Relaxed structures from a DFT study of H at the asymmetric 52.2° grain boundary (3 -4 0)/(2 -11 10) (Σ75) in fcc Cu

They can include metastable forms and reference structures, such as a clean host or a free molecule. Learned potentials proposed many of the starting structures, and made any amorphous part.

A form of the boundary (Cu245H4), relaxed in r2SCAN:
249
Lattice="9.1162 0 0.0034 2.1037 10.5187 0.0049 2.7629 0.483 29.7579" pbc="T T T"
Cu 0 0 0
Cu 9.808 3.491 0.004
Cu 6.659 0.49 0.37
Cu 7.365 3.995 0.368
Cu 8.075 7.507 0.366
Cu 4.198 0.975 0.703
Cu 4.906 4.493 0.712
Cu 5.613 7.998 0.706
Cu 2.446 4.98 1.044
Cu 1.744 1.46 1.075
Cu 3.154 8.499 1.066
Cu 9.129 5.478 1.438
Cu 9.823 8.984 1.441
Cu 8.399 1.947 1.457
Cu 5.951 2.457 1.772
Cu 6.669 5.974 1.791
Cu 7.361 9.454 1.785
Cu 3.501 2.938 2.126
Cu 4.204 6.471 2.113
Cu 4.893 9.949 2.147
Cu 1.037 3.417 2.491
Cu 1.762 6.966 2.506
Cu 2.445 10.447 2.532
Cu 7.718 3.946 2.845
Cu 6.992 0.392 2.89
Cu 8.433 7.444 2.87
Cu 4.537 0.884 3.161
Cu 5.268 4.446 3.219
Cu 5.95 7.932 3.204
Cu 2.791 4.914 3.487
Cu 2.095 1.382 3.593
Cu 3.491 8.432 3.604
Cu 9.492 5.422 3.93
Cu 8.738 1.864 3.975
Cu 10.174 8.908 3.972
Cu 6.296 2.395 4.205
Cu 7.051 5.95 4.312
Cu 7.68 9.343 4.304
Cu 3.871 2.875 4.613
Cu 4.536 6.407 4.576
Cu 5.208 9.859 4.69
Cu 1.386 3.344 4.963
Cu 2.107 6.893 5.048
Cu 2.774 10.386 5.088
Cu 8.075 3.899 5.29
Cu 7.312 0.27 5.424
Cu 8.814 7.381 5.408
Cu 4.842 0.82 5.56
Cu 5.712 4.461 5.738
Cu 6.202 7.819 5.729
Cu 3.119 4.799 5.866
Cu 2.447 1.375 6.092
Cu 3.757 8.384 6.21
Cu 9.829 5.253 6.429
Cu 9.088 1.876 6.484
Cu 6.656 2.282 6.567
Cu 10.472 8.863 6.554
Cu 7.892 9.169 6.855
Cu 7.527 6.102 6.998
Cu 4.596 6.237 7.018
Cu 4.359 2.985 7.12
Cu 5.412 9.805 7.308
H 1.329 1.72 7.637
Cu 2.238 6.789 7.607
Cu 8.162 3.83 7.697
Cu 3.023 10.441 7.708
Cu 5.122 0.742 7.846
Cu 7.455 0.183 8.019
Cu 2.551 4.348 8.095
Cu 6.039 7.653 8.21
Cu 5.993 4.814 8.401
Cu 2.839 1.532 8.474
Cu 9.226 7.879 8.467
Cu 3.718 8.37 8.834
Cu 6.424 2.451 8.894
Cu 9.584 5.449 8.875
H 8.844 0.387 8.958
Cu 9.972 2.9 9.076
Cu 4.011 5.972 9.361
Cu 7.349 9.256 9.438
Cu 4.275 3.458 9.611
Cu 7.517 6.5 9.71
Cu 10.767 9.524 9.922
Cu 4.665 1.065 10.053
Cu 7.876 4.036 10.088
Cu 11.021 7.062 10.139
Cu 8.257 1.53 10.154
Cu 4.895 10.076 10.223
Cu 2.21 4.561 10.509
Cu 5.449 7.626 10.608
Cu 2.558 2.082 10.789
Cu 5.759 5.082 10.906
Cu 8.936 8.129 11.038
Cu 8.662 10.616 11.127
Cu 6.132 2.62 11.268
Cu 9.262 5.644 11.374
Cu 3.344 8.61 11.514
Cu 9.976 0.58 11.603
Cu 9.594 3.11 11.602
Cu 3.666 6.134 11.806
Cu 6.789 9.228 11.968
Cu 4.003 3.656 12.101
Cu 7.166 6.686 12.211
Cu 4.347 1.177 12.338
Cu 10.371 9.641 12.543
Cu 7.522 4.194 12.556
Cu 7.901 1.648 12.669
Cu 10.69 7.179 12.682
Cu 11.003 4.683 12.976
Cu 4.699 10.187 13.04
Cu 5.088 7.704 13.129
Cu 2.218 2.188 13.196
Cu 5.421 5.207 13.408
Cu 8.563 8.231 13.563
Cu 8.247 10.717 13.63
Cu 5.782 2.709 13.701
Cu 8.921 5.742 13.861
Cu 9.63 0.707 14.148
Cu 9.25 3.23 14.111
Cu 12.118 8.721 14.078
Cu 3.324 6.231 14.292
Cu 3.652 3.736 14.576
Cu 6.457 9.276 14.556
Cu 3.99 1.259 14.726
Cu 6.825 6.757 14.719
Cu 7.169 4.257 15.038
Cu 10.004 9.754 15.03
Cu 7.537 1.737 15.201
Cu 10.342 7.277 15.181
Cu 10.67 4.783 15.465
Cu 4.743 7.783 15.645
Cu 4.364 10.306 15.609
Cu 1.876 2.292 15.678
Cu 5.072 5.271 15.895
Cu 5.746 0.297 16.127
Cu 8.212 8.304 16.055
Cu 5.431 2.782 16.193
Cu 8.573 5.806 16.349
Cu 8.906 3.309 16.628
Cu 11.776 8.825 16.561
Cu 9.295 0.827 16.717
Cu 2.991 6.33 16.78
Cu 3.303 3.834 17.075
Cu 6.092 9.365 17.088
Cu 3.622 1.372 17.214
Cu 6.472 6.819 17.201
Cu 9.647 9.836 17.418
Cu 6.828 4.327 17.546
Cu 9.991 7.357 17.655
Cu 7.204 1.786 17.788
Cu 10.328 4.879 17.951
Cu 10.65 2.403 18.242
Cu 4.4 7.903 18.155
Cu 4.018 10.433 18.154
Cu 4.732 5.369 18.383
Cu 7.862 8.393 18.489
Cu 5.332 0.397 18.629
Cu 5.058 2.885 18.719
Cu 8.235 5.932 18.85
Cu 11.435 8.931 18.968
Cu 8.545 3.387 19.149
Cu 11.784 6.453 19.248
Cu 9.099 0.938 19.533
Cu 2.973 3.952 19.617
Cu 5.737 9.484 19.603
Cu 6.117 6.977 19.668
Cu 9.329 9.948 19.704
Cu 3.226 1.489 19.835
Cu 6.477 4.513 20.047
Cu 9.719 7.556 20.146
Cu 6.645 1.758 20.319
Cu 9.982 5.041 20.396
Cu 4.022 8.113 20.681
H 5.149 10.626 20.799
Cu 10.276 2.643 20.923
Cu 4.41 5.564 20.881
Cu 7.57 8.562 20.862
Cu 4.767 3.134 21.29
Cu 11.155 9.482 21.283
Cu 8.001 6.199 21.356
Cu 7.954 3.36 21.547
Cu 11.442 6.666 21.661
Cu 6.539 10.83 21.738
Cu 8.872 10.271 21.911
Cu 10.971 0.572 22.049
Cu 11.756 4.224 22.15
Cu 5.832 7.183 22.06
H 12.664 9.293 22.12
Cu 8.581 1.209 22.449
Cu 9.635 8.028 22.637
Cu 9.398 4.776 22.739
Cu 6.467 4.911 22.759
Cu 6.102 1.844 22.901
Cu 3.521 2.15 23.203
Cu 7.338 8.731 23.19
Cu 4.165 5.76 23.327
Cu 4.906 9.137 23.273
Cu 10.236 2.629 23.547
Cu 11.546 9.638 23.665
Cu 10.875 6.214 23.89
Cu 7.792 3.194 24.028
Cu 8.282 6.552 24.019
Cu 9.152 10.193 24.197
Cu 5.18 3.632 24.348
Cu 6.682 10.743 24.333
Cu 5.919 7.115 24.467
Cu 11.22 0.627 24.668
Cu 11.886 4.12 24.709
Cu 12.608 7.669 24.793
Cu 8.785 1.155 25.067
Cu 10.123 8.138 25.143
Cu 9.458 4.606 25.181
Cu 6.943 5.064 25.445
Cu 6.314 1.671 25.452
Cu 7.698 8.618 25.551
Cu 3.82 2.106 25.785
Cu 4.502 5.591 25.827
Cu 5.256 9.149 25.782
Cu 10.503 2.581 26.153
Cu 11.899 9.631 26.164
Cu 11.202 6.1 26.27
Cu 8.725 6.568 26.538
Cu 8.044 3.081 26.553
Cu 9.457 10.129 26.596
Cu 5.561 3.57 26.887
Cu 6.276 7.067 26.911
Cu 7.002 10.621 26.867
Cu 11.549 0.566 27.224
Cu 12.232 4.048 27.251
Cu 12.957 7.596 27.265
Cu 9.101 1.065 27.61
Cu 9.79 4.542 27.644
Cu 10.493 8.076 27.631
Cu 6.633 1.56 27.972
Cu 7.325 5.039 27.965
Cu 8.043 8.556 27.985
Cu 4.171 2.029 28.316
Cu 4.865 5.535 28.319
Cu 5.595 9.066 28.3
Cu 10.839 2.514 28.691
Cu 11.548 6.033 28.713
Cu 12.25 9.553 28.682
Cu 9.088 6.521 29.045
Cu 8.381 3.015 29.051
Cu 9.796 10.038 29.054
Cu 5.918 3.506 29.391
Cu 6.629 7.019 29.389
Cu 7.335 10.524 29.387
Cu 4.185 7.522 29.752

A form of the boundary (Cu249H4), relaxed in r2SCAN:
253
Lattice="9.1162 0 -0.0079 2.1037 10.5187 -0.0014 3.6159 0.8926 30.2324" pbc="T T T"
Cu 0 0 0
Cu 9.783 3.498 -0.008
Cu 1.411 7.022 0.012
Cu 8.072 7.51 0.341
Cu 6.659 0.49 0.36
Cu 7.359 3.989 0.353
Cu 4.195 0.974 0.716
Cu 4.903 4.489 0.719
Cu 5.619 8.002 0.716
Cu 1.743 1.457 1.078
Cu 2.451 4.987 1.064
Cu 3.16 8.493 1.08
Cu 8.403 1.947 1.432
Cu 9.122 5.476 1.432
Cu 9.818 8.983 1.433
Cu 5.946 2.445 1.773
Cu 6.665 5.968 1.759
Cu 7.36 9.466 1.789
Cu 4.212 6.472 2.144
Cu 3.491 2.935 2.153
Cu 4.903 9.943 2.159
Cu 1.041 3.425 2.469
Cu 1.761 6.969 2.524
Cu 2.444 10.432 2.521
Cu 7.715 3.921 2.839
Cu 8.419 7.45 2.839
Cu 6.993 0.404 2.882
Cu 4.538 0.892 3.207
Cu 5.245 4.424 3.189
Cu 5.965 7.933 3.229
Cu 2.801 4.936 3.54
Cu 2.091 1.355 3.584
Cu 3.505 8.427 3.617
Cu 8.745 1.849 3.93
Cu 9.485 5.423 3.929
Cu 10.164 8.923 3.964
Cu 6.298 2.38 4.244
Cu 7.004 5.899 4.215
Cu 7.702 9.382 4.322
Cu 3.832 2.856 4.647
Cu 4.561 6.423 4.652
Cu 5.253 9.844 4.7
Cu 1.383 3.347 4.89
Cu 2.117 6.932 5.075
Cu 2.789 10.346 5.082
Cu 8.106 3.856 5.309
Cu 8.754 7.369 5.313
Cu 7.325 0.325 5.441
Cu 5.569 4.34 5.642
Cu 4.876 0.839 5.657
Cu 6.289 7.854 5.8
Cu 3.127 4.855 5.964
Cu 2.468 1.259 6.092
Cu 3.844 8.374 6.226
Cu 9.082 1.79 6.428
Cu 9.873 5.366 6.463
Cu 10.451 8.864 6.527
Cu 7.257 5.725 6.606
Cu 6.692 2.393 6.666
Cu 8.016 9.295 6.926
Cu 4.779 6.214 7.148
Cu 4.291 2.938 7.206
Cu 1.737 3.204 7.225
Cu 5.571 9.814 7.333
Cu 2.421 7.009 7.734
Cu 8.727 7.127 7.711
Cu 3.07 10.385 7.684
Cu 8.505 3.837 7.841
Cu 5.299 0.834 7.97
Cu 7.677 0.393 8.113
Cu 6.355 7.627 8.322
Cu 3.07 4.751 8.382
Cu 2.929 1.457 8.643
Cu 6.444 5.044 8.719
H 4.494 10.244 8.774
H 9.107 0.592 9.041
Cu 6.736 2.588 9.018
Cu 4.067 8.557 9.042
Cu 9.966 8.578 8.956
Cu 9.989 5.623 9.106
Cu 10.424 3.226 9.498
Cu 4.476 6.241 9.608
Cu 7.657 9.354 9.597
Cu 4.685 3.661 9.803
Cu 7.959 6.776 10.012
Cu 5.037 1.237 10.19
Cu 8.662 1.79 10.3
Cu 8.248 4.248 10.274
Cu 11.339 9.923 10.299
Cu 11.462 7.288 10.403
Cu 5.287 10.28 10.611
Cu 2.676 4.824 10.788
Cu 5.866 7.85 10.835
Cu 2.994 2.302 10.981
Cu 6.171 5.305 11.171
Cu 9.368 8.363 11.341
Cu 9.07 10.819 11.277
Cu 6.524 2.812 11.417
Cu 9.677 5.848 11.601
Cu 3.751 8.812 11.833
Cu 10.391 0.87 11.893
Cu 10.002 3.349 11.875
Cu 4.098 6.364 12.073
Cu 7.218 9.429 12.205
Cu 4.43 3.865 12.322
Cu 4.762 1.368 12.505
Cu 7.583 6.899 12.48
Cu 7.916 4.391 12.761
Cu 10.774 9.875 12.808
Cu 8.284 1.861 12.862
Cu 11.094 7.383 12.945
Cu 11.428 4.894 13.227
Cu 5.117 10.398 13.302
Cu 2.651 2.404 13.417
Cu 5.515 7.922 13.39
Cu 5.834 5.42 13.661
Cu 8.975 8.438 13.844
Cu 8.654 10.919 13.846
Cu 6.186 2.908 13.882
Cu 9.324 5.93 14.09
Cu 9.65 3.424 14.339
Cu 10.027 0.919 14.39
Cu 12.515 8.931 14.351
Cu 3.736 6.445 14.543
Cu 4.076 3.945 14.804
Cu 6.883 9.478 14.821
Cu 4.415 1.451 14.928
Cu 7.243 6.963 14.985
Cu 7.566 4.45 15.25
Cu 10.394 9.961 15.307
Cu 7.926 1.935 15.414
Cu 10.734 7.468 15.432
Cu 11.074 4.968 15.692
Cu 4.782 10.494 15.846
Cu 11.41 2.482 15.877
Cu 5.159 7.989 15.896
Cu 5.485 5.483 16.146
Cu 6.156 0.493 16.389
Cu 5.834 2.975 16.391
Cu 8.624 8.504 16.353
Cu 8.975 5.992 16.574
Cu 9.295 3.491 16.845
Cu 12.158 9.009 16.818
Cu 9.692 1.014 16.934
Cu 3.382 6.518 17.008
Cu 3.716 4.03 17.291
Cu 4.036 1.537 17.428
Cu 6.525 9.552 17.374
Cu 6.894 7.022 17.474
Cu 10.048 10.045 17.73
Cu 7.226 4.514 17.756
Cu 10.38 7.548 17.913
Cu 7.592 1.983 18.031
Cu 10.711 5.048 18.163
Cu 4.419 10.542 18.342
Cu 11.058 2.6 18.402
Cu 4.807 8.064 18.361
Cu 5.133 5.564 18.634
Cu 8.286 8.6 18.818
Cu 5.441 3.049 18.894
Cu 5.74 0.593 18.958
Cu 8.639 6.108 19.064
Cu 11.815 9.111 19.255
Cu 8.944 3.562 19.4
Cu 12.134 6.589 19.447
Cu 9.523 1.133 19.625
Cu 3.347 4.125 19.833
Cu 3.47 1.49 19.936
Cu 6.148 9.623 19.935
Cu 6.562 7.164 19.962
Cu 9.772 10.176 20.046
Cu 6.851 4.637 20.223
Cu 10.125 7.752 20.433
Cu 7.152 2.058 20.638
Cu 10.334 5.171 20.627
Cu 4.386 8.186 20.737
Cu 4.82 5.789 21.13
Cu 10.742 2.855 21.194
Cu 8.074 8.824 21.218
H 5.702 10.82 21.194
Cu 4.844 2.835 21.28
H 10.316 1.169 21.462
Cu 8.366 6.368 21.517
Cu 11.88 9.955 21.592
Cu 8.455 3.785 21.913
Cu 11.74 6.662 21.854
Cu 7.133 11.02 22.122
Cu 9.511 10.579 22.266
Cu 6.304 7.576 22.395
Cu 6.082 4.285 22.525
Cu 12.389 4.404 22.501
Cu 11.739 1.027 22.552
Cu 9.239 1.599 22.903
Cu 13.072 8.209 23.011
Cu 10.518 8.474 23.03
Cu 10.03 5.199 23.087
Cu 6.793 2.117 23.31
Cu 7.552 5.688 23.629
Cu 8.118 9.019 23.57
Cu 4.359 2.548 23.709
Cu 4.937 6.047 23.773
Cu 5.727 9.622 23.808
Cu 10.965 3.039 24.009
Cu 12.341 10.154 24.144
Cu 11.683 6.558 24.271
Cu 8.521 3.558 24.436
Cu 9.241 7.072 24.593
Cu 9.933 10.574 24.578
Cu 7.485 11.087 24.794
Cu 6.056 4.043 24.922
Cu 6.703 7.557 24.926
Cu 12.02 1.066 25.153
Cu 12.693 4.48 25.16
Cu 13.427 8.066 25.346
Cu 9.557 1.568 25.535
Cu 10.249 4.989 25.584
Cu 10.978 8.556 25.588
Cu 7.108 2.03 25.913
Cu 7.805 5.513 26.021
Cu 8.512 9.033 25.991
Cu 4.646 2.49 26.272
Cu 5.325 5.989 26.306
Cu 6.065 9.563 26.306
Cu 11.304 2.985 26.619
Cu 12.008 6.476 26.696
Cu 12.719 10.058 26.652
Cu 8.844 3.48 27.007
Cu 9.565 6.988 27.047
Cu 10.272 10.521 27.029
Cu 6.39 3.962 27.397
Cu 7.095 7.491 27.396
Cu 7.817 11.009 27.353
Cu 12.365 0.981 27.714
Cu 13.049 4.443 27.712
Cu 13.769 7.988 27.766
Cu 9.907 1.469 28.076
Cu 10.598 4.94 28.092
Cu 11.318 8.478 28.082
Cu 7.449 1.946 28.446
Cu 8.145 5.445 28.477
Cu 8.863 8.968 28.462
Cu 4.991 2.429 28.803
Cu 5.687 5.936 28.803
Cu 6.406 9.466 28.804
Cu 11.649 2.92 29.155
Cu 12.359 6.426 29.172
Cu 13.067 9.956 29.157
Cu 9.191 3.411 29.519
Cu 9.907 6.924 29.517
Cu 10.614 10.439 29.519
Cu 6.737 3.902 29.894
Cu 7.451 7.424 29.882
Cu 8.151 10.923 29.875
